Relaxed structures from a DFT study of the aqueous equilibrium HNO2 ⇌ NO2⁻ + H⁺; ligand, in any protonation state: nitrite

They can include metastable forms and fragments. Learned potentials proposed many of the starting structures.

A dissolved species (1 H, 1 N and 2 O atoms, singlet), relaxed in B3LYP-D4 in a continuum of water:
4
pbc="F F F"
O -0.661 -0.305 -0.065
N 0.556 0.293 0.12
O 1.292 0.078 -0.781
H -1.187 -0.066 0.726

A dissolved species (1 H, 1 N and 2 O atoms, singlet), relaxed in B3LYP-D4 in a continuum of water:
4
pbc="F F F"
O -0.371 -1.053 -0.47
N 0.003 0.008 -0.008
O 0.039 0.309 1.171
H 0.329 0.736 -0.693

A dissolved species (1 H, 1 N and 2 O atoms, singlet), relaxed in B3LYP-D4 in a continuum of water:
4
pbc="F F F"
O -0.147 1.175 -0.455
N 0.639 0.287 -0.404
O 0.213 -0.809 0.265
H -0.706 -0.653 0.594

A dissolved species with 12 outer waters (25 H, 1 N and 14 O atoms, singlet), relaxed in B3LYP-D4 in a continuum of water:
40
pbc="F F F"
O -1.319 -2.518 -1.298
N -2.443 -2.666 -1.967
O -2.385 -3.489 -2.839
H -1.464 -1.764 -0.556
O 0.49 -1.938 1.948
H -0.349 -1.565 1.585
H 0.231 -2.713 2.471
O -3.916 0.44 0.57
H -4.384 -0.084 -0.12
H -3.539 1.217 0.093
O 1.251 2.321 1.851
H 1.496 1.525 2.38
H 2.103 2.665 1.491
O -2.542 2.51 -0.697
H -2.733 2.61 -1.642
H -1.631 2.133 -0.656
O -0.085 1.332 -0.278
H 0.605 0.936 -0.861
H 0.407 1.712 0.5
O 1.859 0.034 3.302
H 2.8 -0.184 3.228
H 1.39 -0.704 2.842
O 4.254 1.25 -1.026
H 4.835 0.58 -0.635
H 3.425 0.764 -1.264
O 1.623 -2.445 -0.548
H 0.864 -2.82 -1.023
H 1.283 -2.309 0.369
O -1.519 -0.785 0.487
H -0.97 0.005 0.208
H -2.438 -0.418 0.615
O 1.891 0.013 -1.68
H 1.811 -0.899 -1.289
H 1.777 -0.103 -2.636
O 3.59 3.26 0.713
H 4.318 3.363 1.344
H 3.875 2.53 0.107
O -4.993 -1.259 -1.34
H -5.309 -0.836 -2.154
H -4.158 -1.701 -1.595

A dissolved species with 12 outer waters (25 H, 1 N and 14 O atoms, singlet), relaxed in B3LYP-D4 in a continuum of water:
40
pbc="F F F"
O -2.456 -1.025 2.45
N -2.367 -2.148 3.159
O -3.36 -2.391 3.781
H -1.54 -0.904 1.937
O 1.977 0.24 2.285
H 2.088 0.637 3.162
H 2.184 0.951 1.62
O 3.807 -0.168 -1.09
H 3.726 -0.845 -0.368
H 4.706 -0.245 -1.442
O 2.434 1.911 0.197
H 1.551 1.802 -0.227
H 3.015 1.297 -0.303
O -0.031 1.212 -0.88
H -0.302 0.615 -0.148
H -0.833 1.739 -1.124
O 3.193 -1.898 0.93
H 2.393 -2.274 0.503
H 2.835 -1.216 1.54
O 1.163 -0.71 -5.079
H 1.229 -0.7 -4.094
H 0.669 -1.517 -5.284
O -0.33 -0.667 1.184
H 0.452 -0.356 1.709
H -0.002 -1.433 0.647
O 1.372 -0.648 -2.33
H 0.828 0.07 -1.923
H 2.29 -0.464 -2.023
O -2.228 2.704 -1.524
H -2.804 2.782 -0.721
H -2.786 2.279 -2.193
O -4.73 0.601 1.741
H -4.005 0 2.005
H -5.219 0.112 1.06
O 0.813 -2.525 -0.43
H 0.971 -1.952 -1.226
H 0.415 -3.347 -0.752
O -3.77 2.973 0.721
H -3.26 3.387 1.434
H -4.091 2.117 1.098

A dissolved species with 12 outer waters (25 H, 1 N and 14 O atoms, singlet), relaxed in B3LYP-D4 in a continuum of water:
40
pbc="F F F"
O -1.282 -0.369 2.406
N -0.785 -1.388 3.107
O -1.615 -2.195 3.41
H -0.468 0.25 2.151
O 1.126 -3.086 0.537
H 1.68 -3.82 0.232
H 0.491 -2.908 -0.21
O 2.289 3.144 -0.842
H 1.315 3.054 -0.744
H 2.609 3.122 0.087
O -0.38 2.61 -0.296
H -0.986 3.309 -0.005
H -0.904 2.027 -0.916
O 0.658 1.083 1.706
H 1.292 0.433 1.302
H 0.289 1.625 0.959
O -0.609 -2.481 -1.438
H -0.182 -1.795 -2.001
H -1.34 -2.004 -0.981
O -5.166 -1.872 -0.057
H -5.248 -2.736 0.377
H -5.748 -1.288 0.455
O 0.528 -0.412 -2.928
H 0.707 -0.509 -3.876
H 1.36 -0.038 -2.524
O -2.56 -0.997 -0.14
H -2.27 -0.796 0.769
H -3.495 -1.304 -0.072
O 2.416 -0.735 0.739
H 1.995 -1.637 0.685
H 3.19 -0.834 1.313
O 2.724 0.541 -1.701
H 2.689 0.053 -0.846
H 2.605 1.487 -1.441
O -1.677 0.933 -1.924
H -0.923 0.47 -2.358
H -2.058 0.265 -1.309
O 2.898 2.852 1.905
H 2.738 3.648 2.433
H 2.1 2.297 2.036

A dissolved species (1 N and 2 O atoms, charge -1, singlet), relaxed in B3LYP-D4 in a continuum of water:
3
pbc="F F F"
O -0.807 -0.514 0.511
N 0.355 -0.219 0.148
O 0.453 0.734 -0.659

A dissolved species with 12 outer waters (24 H, 1 N and 14 O atoms, charge -1, singlet), relaxed in B3LYP-D4 in a continuum of water:
39
pbc="F F F"
O -0.033 -0.533 2.008
N 1.083 -0.341 1.482
O 1.516 0.829 1.488
O 3.69 0.642 -0.32
H 4.178 -0.15 0
H 2.988 0.784 0.355
O -4.896 3.657 0.237
H -4.08 3.098 0.275
H -5.623 3.038 0.4
O -2.58 2.187 0.334
H -2.413 1.85 1.247
H -2.606 1.39 -0.256
O -1.899 1.328 2.869
H -1.496 2.083 3.322
H -1.142 0.746 2.622
O -2.489 0.17 -1.499
H -2.485 -0.784 -1.252
H -1.589 0.361 -1.858
O 2.108 -2.524 -0.062
H 1.838 -1.786 0.536
H 2.092 -2.092 -0.944
O -0.577 -3.107 0.945
H 0.275 -3.171 0.469
H -0.49 -2.259 1.435
O -0.016 1.025 -2.393
H 0.119 1.651 -1.643
H 0.749 0.406 -2.352
O 0.105 2.73 -0.18
H -0.856 2.627 0.02
H 0.551 2.173 0.486
O -2.522 -2.543 -0.894
H -1.832 -2.773 -0.22
H -3.363 -2.807 -0.49
O 2.194 -0.676 -2.195
H 2.69 -0.786 -3.02
H 2.786 -0.149 -1.596
O 4.761 -1.833 0.496
H 3.886 -2.236 0.285
H 5.379 -2.225 -0.139

A dissolved species with 12 outer waters (24 H, 1 N and 14 O atoms, charge -1, singlet), relaxed in B3LYP-D4 in a continuum of water:
39
pbc="F F F"
O 2.077 -1.641 -0.22
N 2.528 -0.49 -0.457
O 1.97 0.122 -1.388
O -1.941 -1.576 -1.894
H -1.587 -0.666 -1.994
H -1.138 -2.149 -1.94
O 0.103 -1.408 1.961
H 0.214 -0.439 2.131
H 0.743 -1.602 1.254
O -2.391 -1.312 0.805
H -2.256 -1.487 -0.161
H -1.497 -1.431 1.217
O 0.145 1.306 2.375
H 0.882 1.865 2.03
H -0.618 1.483 1.784
O 2.233 2.892 1.487
H 2.307 2.939 0.498
H 2.119 3.81 1.776
O -2.02 1.378 0.62
H -2.821 1.922 0.661
H -2.313 0.436 0.738
O -4.242 -3.038 1.881
H -3.586 -2.404 1.501
H -4.946 -2.477 2.24
O 0.045 3.574 -2.421
H 0.113 3.683 -3.381
H -0.303 2.658 -2.29
O -0.744 1.002 -1.796
H -1.169 1.188 -0.924
H 0.134 0.627 -1.583
O 2.474 2.857 -1.232
H 1.662 3.21 -1.663
H 2.393 1.883 -1.347
O 3.452 -2.836 1.893
H 2.975 -2.407 1.146
H 2.874 -2.694 2.657
O 0.367 -3.091 -1.873
H 0.979 -2.524 -1.346
H 0.785 -3.164 -2.744

A dissolved species with 12 outer waters (24 H, 1 N and 14 O atoms, charge -1, singlet), relaxed in B3LYP-D4 in a continuum of water:
39
pbc="F F F"
O -2.436 -0.266 1.34
N -1.973 -0.596 0.227
O -2.189 0.184 -0.724
O -3.208 2.297 2.268
H -4.133 2.259 2.555
H -3.006 1.39 1.948
O 1.937 0.362 0.26
H 1.587 -0.339 0.856
H 1.326 0.375 -0.513
O 0.309 0.338 -2.032
H 0.37 1.208 -2.499
H -0.614 0.268 -1.713
O -0.597 4.294 -1.194
H -1.419 3.824 -0.892
H -0.895 5.174 -1.47
O 1.169 -1.835 1.83
H 0.683 -2.307 1.107
H 0.479 -1.681 2.518
O 0.514 2.808 -3.191
H -0.031 2.909 -3.986
H 0.089 3.392 -2.51
O 1.442 -2.18 -2.277
H 1.069 -1.27 -2.327
H 2.287 -2.059 -1.785
O -2.816 2.921 -0.432
H -3.007 2.941 0.531
H -2.637 1.967 -0.586
O -1.01 -1.335 3.476
H -1.59 -1.03 2.74
H -1.423 -2.15 3.799
O 3.725 -1.553 -0.748
H 3.78 -2.143 0.037
H 3.207 -0.783 -0.414
O -0.281 -2.927 -0.223
H -0.913 -2.177 -0.152
H 0.302 -2.704 -0.989
O 3.641 -2.991 1.681
H 3.526 -3.951 1.616
H 2.736 -2.637 1.865
